Relaxed structures: R-3m Al4C3(0001) on F-43m BP(111)A

4 cells of Al4C3(0001) on 4 of BP(111)A, with [11-20] along [10-1]; the film is strained by −3.9% and −3.9% in the plane and +0.7% along its normal. The learned potential PET-MAD placed the film on the substrate, for up to three pairs of terminations. DFT then relaxed up to 6 Å on each side of the interface, with the rest of the substrate held and the rest of the film rigid, and the same atoms of each slab alone.

The interface (48 Al, 36 B, 36 C and 36 P atoms), relaxed in r2SCAN+rVV10:
156
Lattice="6.4021 0 0 3.201 5.5444 0 0 0 60.48" pbc="T T F"
B 1.61 0.911 6.704
P 4.811 2.786 7.306
P 0.058 0.032 7.505
P 3.149 0.051 7.524
P 1.616 2.717 7.499
B 4.801 1.017 8.071
B 3.273 3.666 8.083
B 6.343 3.663 8.068
B 1.589 0.945 8.459
P 4.814 0.921 10.1
P 3.205 3.694 10.099
P 6.403 3.687 10.091
P 1.611 0.925 10.289
B 3.219 1.847 10.794
B 6.388 1.848 10.8
B 4.801 4.602 10.793
B 8.004 4.621 10.755
P 3.201 1.848 12.748
P 6.402 1.848 12.748
P 4.802 4.62 12.748
P 8.003 4.62 12.748
B 0 0 13.402
B 3.201 0 13.402
B 1.601 2.772 13.402
B 4.802 2.772 13.402
P 0 0 15.362
P 3.201 0 15.362
P 1.601 2.772 15.362
P 4.802 2.772 15.362
B 1.601 0.924 16.015
B 4.802 0.924 16.015
B 3.201 3.696 16.015
B 6.402 3.696 16.015
P 1.601 0.924 17.975
P 4.802 0.924 17.975
P 3.201 3.696 17.975
P 6.402 3.696 17.975
B 3.201 1.848 18.629
B 6.402 1.848 18.629
B 4.802 4.62 18.629
B 8.003 4.62 18.629
P 3.201 1.848 20.589
P 6.402 1.848 20.589
P 4.802 4.62 20.589
P 8.003 4.62 20.589
B 0 0 21.242
B 3.201 0 21.242
B 1.601 2.772 21.242
B 4.802 2.772 21.242
P 0 0 23.203
P 3.201 0 23.203
P 1.601 2.772 23.203
P 4.802 2.772 23.203
B 1.601 0.924 23.856
B 4.802 0.924 23.856
B 3.201 3.696 23.856
B 6.402 3.696 23.856
P 1.593 0.92 25.814
P 4.809 0.92 25.814
P 3.201 3.704 25.814
P 6.404 3.697 25.834
B 3.2 1.848 26.439
B 6.401 1.844 26.484
B 4.797 4.621 26.484
B 8.008 4.623 26.487
P 3.199 1.847 28.376
P 6.404 1.785 28.45
P 8.054 4.649 28.458
P 4.748 4.652 28.45
B 4.817 2.78 29.134
B 7.97 2.781 29.121
B 6.394 5.51 29.121
Al 1.465 0.843 30.504
Al 4.964 0.83 30.482
Al 3.203 3.88 30.484
Al 6.405 3.696 30.762
C 3.212 0.041 30.857
C 4.767 2.75 30.854
C 1.644 2.758 30.858
C 0.015 0.006 31.269
Al 3.204 0.074 32.808
Al 1.668 2.733 32.809
Al 4.738 2.732 32.804
Al 3.205 5.544 33.058
C 6.404 3.694 33.742
C 1.631 0.939 33.905
C 4.778 0.938 33.903
C 3.204 3.664 33.903
Al 3.204 1.847 34.898
Al 6.406 1.883 34.866
Al 4.837 4.601 34.866
Al 7.974 4.6 34.866
C 3.204 1.846 36.786
C 6.405 1.846 36.786
C 4.805 4.618 36.786
C 8.006 4.618 36.786
Al 1.604 0.921 37.144
Al 4.805 0.921 37.144
Al 3.204 3.694 37.144
Al 6.405 3.694 37.144
Al 3.205 1.846 38.97
Al 6.406 1.846 38.97
Al 4.805 4.618 38.97
Al 8.006 4.618 38.97
C 1.604 0.921 39.328
C 4.805 0.921 39.328
C 3.204 3.694 39.328
C 6.405 3.694 39.328
Al 1.605 0.921 41.236
Al 4.806 0.921 41.236
Al 3.205 3.694 41.236
Al 6.406 3.694 41.236
C 3.205 1.846 42.238
C 6.406 1.846 42.238
C 4.806 4.618 42.238
C 8.007 4.618 42.238
Al 1.605 2.77 43.239
Al 4.806 2.77 43.239
Al 3.205 5.542 43.239
Al 6.406 5.542 43.239
C 1.604 2.77 45.147
C 4.805 2.77 45.147
C 3.204 5.542 45.147
C 6.405 5.542 45.147
Al 3.204 1.846 45.505
Al 6.405 1.846 45.505
Al 4.805 4.618 45.505
Al 8.006 4.618 45.505
Al 1.604 2.77 47.331
Al 4.805 2.77 47.331
Al 3.205 5.542 47.331
Al 6.406 5.542 47.331
C 3.204 1.846 47.689
C 6.405 1.846 47.689
C 4.805 4.618 47.689
C 8.006 4.618 47.689
Al 3.205 1.84 49.596
Al 6.406 1.84 49.596
Al 4.806 4.612 49.596
Al 8.006 4.612 49.596
C 1.604 2.765 50.583
C 4.805 2.765 50.583
C 3.205 5.537 50.583
C 6.406 5.537 50.583
Al 1.607 0.917 51.608
Al 4.808 0.917 51.608
Al 3.207 3.689 51.608
Al 6.408 3.689 51.608
C 1.602 0.916 53.538
C 4.803 0.916 53.538
C 3.203 3.688 53.538
C 6.404 3.688 53.538
Al 1.602 2.765 53.839
Al 4.803 2.765 53.839
Al 3.203 5.537 53.839
Al 6.404 5.537 53.839

The strained slab of R-3m Al4C3(0001) alone (48 Al and 36 C atoms), relaxed in r2SCAN+rVV10:
84
Lattice="6.4021 0 0 3.201 5.5444 0 0 0 38.4" pbc="T T F"
Al 1.595 0.915 7.62
Al 4.796 0.915 7.62
Al 3.196 3.687 7.62
Al 6.397 3.687 7.62
C 1.595 2.763 7.899
C 4.796 2.764 7.899
C 3.196 5.536 7.899
C 6.397 5.536 7.899
Al 1.595 2.764 9.828
Al 4.796 2.764 9.827
Al 3.196 5.536 9.827
Al 6.397 5.536 9.828
C 1.595 0.915 10.838
C 4.796 0.916 10.839
C 3.196 3.688 10.839
C 6.397 3.688 10.838
Al 3.196 1.839 11.84
Al 6.397 1.84 11.84
Al 4.796 4.612 11.84
Al 7.997 4.612 11.84
C 3.196 1.84 13.752
C 6.397 1.84 13.752
C 4.796 4.612 13.752
C 7.997 4.612 13.752
Al 1.595 0.915 14.11
Al 4.796 0.915 14.11
Al 3.196 3.688 14.11
Al 6.397 3.688 14.11
Al 3.196 1.839 15.936
Al 6.397 1.839 15.936
Al 4.796 4.612 15.936
Al 7.997 4.612 15.936
C 1.595 0.915 16.294
C 4.796 0.915 16.294
C 3.196 3.688 16.294
C 6.397 3.688 16.294
Al 1.596 0.915 18.202
Al 4.797 0.915 18.202
Al 3.196 3.688 18.202
Al 6.398 3.688 18.202
C 3.197 1.84 19.204
C 6.398 1.84 19.204
C 4.797 4.612 19.204
C 7.998 4.612 19.204
Al 1.596 2.764 20.205
Al 4.797 2.764 20.205
Al 3.197 5.536 20.205
Al 6.398 5.536 20.205
C 1.595 2.764 22.113
C 4.796 2.764 22.113
C 3.196 5.536 22.113
C 6.397 5.536 22.113
Al 3.196 1.839 22.47
Al 6.397 1.839 22.47
Al 4.796 4.612 22.47
Al 7.997 4.612 22.47
Al 1.595 2.764 24.296
Al 4.796 2.764 24.296
Al 3.196 5.536 24.296
Al 6.397 5.536 24.296
C 3.196 1.839 24.655
C 6.397 1.839 24.655
C 4.796 4.612 24.655
C 7.997 4.612 24.655
Al 3.196 1.834 26.562
Al 6.397 1.834 26.562
Al 4.797 4.606 26.562
Al 7.998 4.606 26.562
C 1.595 2.759 27.549
C 4.796 2.759 27.549
C 3.196 5.531 27.549
C 6.397 5.531 27.549
Al 1.598 0.911 28.574
Al 4.799 0.911 28.574
Al 3.198 3.683 28.574
Al 6.4 3.683 28.574
C 1.594 0.91 30.503
C 4.795 0.91 30.503
C 3.194 3.682 30.503
C 6.395 3.682 30.503
Al 1.594 2.759 30.805
Al 4.795 2.759 30.805
Al 3.194 5.531 30.805
Al 6.395 5.531 30.805

The interface (48 Al, 36 B, 36 C and 36 P atoms), relaxed in r2SCAN+rVV10:
156
Lattice="6.4021 0 0 3.201 5.5444 0 0 0 61.44" pbc="T T F"
P 0.039 0.028 6.926
P 3.163 0.027 6.923
P 1.603 2.727 6.917
B 1.602 0.927 7.747
B 4.802 0.482 7.787
B 2.812 3.923 7.782
B 6.796 3.922 7.784
P 1.602 0.925 9.669
P 4.803 0.929 9.665
P 3.204 3.696 9.662
P 6.403 3.696 9.662
B 3.196 1.846 10.309
B 6.41 1.846 10.309
B 4.803 4.628 10.307
B 8.003 4.621 10.343
P 3.201 1.848 12.28
P 6.402 1.848 12.28
P 4.802 4.62 12.28
P 8.003 4.62 12.28
B 0 0 12.934
B 3.201 0 12.934
B 1.601 2.772 12.934
B 4.802 2.772 12.934
P 0 0 14.894
P 3.201 0 14.894
P 1.601 2.772 14.894
P 4.802 2.772 14.894
B 1.601 0.924 15.547
B 4.802 0.924 15.547
B 3.201 3.696 15.547
B 6.402 3.696 15.547
P 1.601 0.924 17.507
P 4.802 0.924 17.507
P 3.201 3.696 17.507
P 6.402 3.696 17.507
B 3.201 1.848 18.161
B 6.402 1.848 18.161
B 4.802 4.62 18.161
B 8.003 4.62 18.161
P 3.201 1.848 20.121
P 6.402 1.848 20.121
P 4.802 4.62 20.121
P 8.003 4.62 20.121
B 0 0 20.774
B 3.201 0 20.774
B 1.601 2.772 20.774
B 4.802 2.772 20.774
P 0 0 22.735
P 3.201 0 22.735
P 1.601 2.772 22.735
P 4.802 2.772 22.735
B 1.601 0.924 23.388
B 4.802 0.924 23.388
B 3.201 3.696 23.388
B 6.402 3.696 23.388
P 4.8 0.924 25.333
P 1.599 0.913 25.358
P 3.21 3.702 25.358
P 6.391 3.702 25.358
B 3.195 1.851 25.963
B 6.405 1.851 25.963
B 8.002 4.616 25.963
B 4.801 4.621 26.108
P 3.148 1.879 27.892
P 6.451 1.879 27.893
P 8.002 4.562 27.893
P 4.801 4.622 28.277
B 3.314 0.068 28.621
B 6.287 0.067 28.621
B 4.8 2.642 28.62
B 8.001 2.773 28.668
P 4.798 0.926 29.884
Al 8.001 2.777 30.932
Al 4.799 2.921 31.341
Al 3.324 5.477 31.342
Al 6.274 5.477 31.344
C 4.799 0.928 31.622
C 1.598 0.992 31.701
C 3.144 3.669 31.701
C 6.454 3.669 31.7
Al 4.799 0.93 33.612
Al 1.598 0.976 33.598
Al 3.158 3.679 33.598
Al 6.44 3.678 33.598
C 3.211 0.013 34.589
C 6.387 0.013 34.589
C 4.799 2.764 34.589
C 8 2.778 34.647
Al 3.202 1.852 35.617
Al 6.396 1.852 35.618
Al 4.799 4.626 35.589
Al 8 4.63 35.617
C 3.199 1.854 37.522
C 6.4 1.854 37.522
C 4.799 4.626 37.522
C 8 4.626 37.522
Al 3.199 0.006 37.879
Al 6.399 0.006 37.879
Al 4.799 2.778 37.879
Al 8 2.778 37.879
Al 3.199 1.854 39.705
Al 6.4 1.854 39.705
Al 4.799 4.626 39.705
Al 8 4.626 39.705
C 3.199 0.006 40.064
C 6.399 0.006 40.064
C 4.799 2.778 40.064
C 8 2.778 40.064
Al 3.199 0.006 41.971
Al 6.4 0.006 41.971
Al 4.8 2.778 41.971
Al 8.001 2.778 41.971
C 3.2 1.854 42.973
C 6.401 1.854 42.973
C 4.8 4.626 42.973
C 8.001 4.626 42.973
Al 1.599 0.93 43.975
Al 4.8 0.93 43.975
Al 3.199 3.702 43.975
Al 6.4 3.702 43.975
C 1.598 0.93 45.883
C 4.799 0.93 45.883
C 3.199 3.702 45.883
C 6.399 3.702 45.883
Al 3.198 1.854 46.24
Al 6.399 1.854 46.24
Al 4.799 4.626 46.24
Al 8 4.626 46.24
Al 1.598 0.93 48.066
Al 4.799 0.93 48.066
Al 3.199 3.702 48.066
Al 6.4 3.702 48.066
C 3.198 1.854 48.424
C 6.399 1.854 48.424
C 4.799 4.626 48.424
C 8 4.626 48.424
Al 3.199 1.859 50.331
Al 6.4 1.859 50.331
Al 4.8 4.632 50.331
Al 8.001 4.632 50.331
C 1.598 0.935 51.318
C 4.799 0.935 51.318
C 3.199 3.707 51.318
C 6.4 3.707 51.318
Al 3.201 0.01 52.344
Al 6.402 0.01 52.344
Al 4.802 2.782 52.344
Al 8.003 2.782 52.344
C 3.197 0.011 54.273
C 6.398 0.011 54.273
C 4.797 2.784 54.273
C 7.998 2.784 54.273
Al 1.596 0.935 54.575
Al 4.798 0.935 54.575
Al 3.197 3.707 54.575
Al 6.398 3.707 54.575
